Relaxed crystal structures

K2CoFeO4 (Pc), relaxed in r2SCAN+U:
{"group": "Pn", "cell": {"a": 8.048, "b": 5.617, "c": 5.557, "beta": 90.44}, "sites": [["K", "2a", 0.1245, 0.2394, 0.485], ["K", "2a", 0.8747, 0.2543, 0.9795], ["Co", "2a", 0.1244, 0.7863, 1.0021], ["Fe", "2a", 0.8735, 0.708, 0.5002], ["O", "2a", 0.1888, 0.0993, 0.9491], ["O", "2a", 0.8052, 0.3994, 0.422], ["O", "2a", 0.0614, 0.7831, 0.3217], ["O", "2a", 0.9365, 0.706, 0.8237]]}

Cs3Co2Fe2O8 (P1), relaxed in r2SCAN+U:
{"group": "P1", "cell": {"a": 5.92, "b": 5.815, "c": 11.739, "alpha": 59.93, "beta": 89.52, "gamma": 119.75}, "sites": [["Cs", "1a", 0.5, 0, 0.245], ["Cs", "1a", 0.4759, -0.0888, 0.8178], ["Cs", "1a", 0.2501, 0.484, 0.6384], ["Co", "1a", 0.0129, -0.0316, 0.0238], ["Co", "1a", -0.0067, -0.0166, 0.5063], ["Fe", "1a", 0.73, 0.4601, 0.4008], ["Fe", "1a", 0.7678, 0.481, 0.8877], ["O", "1a", 0.9108, 0.7049, 0.2072], ["O", "1a", 0.893, 0.7519, 0.9455], ["O", "1a", 0.3842, 0.2401, 0.9454], ["O", "1a", 0.8791, 0.2075, 0.9729], ["O", "1a", 0.9164, 0.7046, 0.702], ["O", "1a", 0.7741, 0.7282, 0.4515], ["O", "1a", 0.3585, 0.1886, 0.434], ["O", "1a", 0.8572, 0.2157, 0.501]]}

Cs3Co2Fe2O8 (P2), relaxed in r2SCAN+U:
{"group": "P2", "cell": {"a": 5.832, "b": 8.469, "c": 5.84, "beta": 89.52}, "sites": [["Cs", "1a", 0, 0.975, 0], ["Cs", "1d", 0.5, 0.5605, 0.5], ["Cs", "1c", 0.5, 0.2646, 0], ["Co", "1a", 0, 0.5173, 0], ["Co", "1d", 0.5, 0.0192, 0.5], ["Fe", "1c", 0.5, 0.7674, 0], ["Fe", "1b", 0, 0.2685, 0.5], ["O", "2e", 0.2491, 0.635, 0.0433], ["O", "2e", 0.9487, 0.3938, 0.2428], ["O", "2e", 0.7413, 0.1537, 0.5582], ["O", "2e", 0.4559, 0.8909, 0.7503]]}
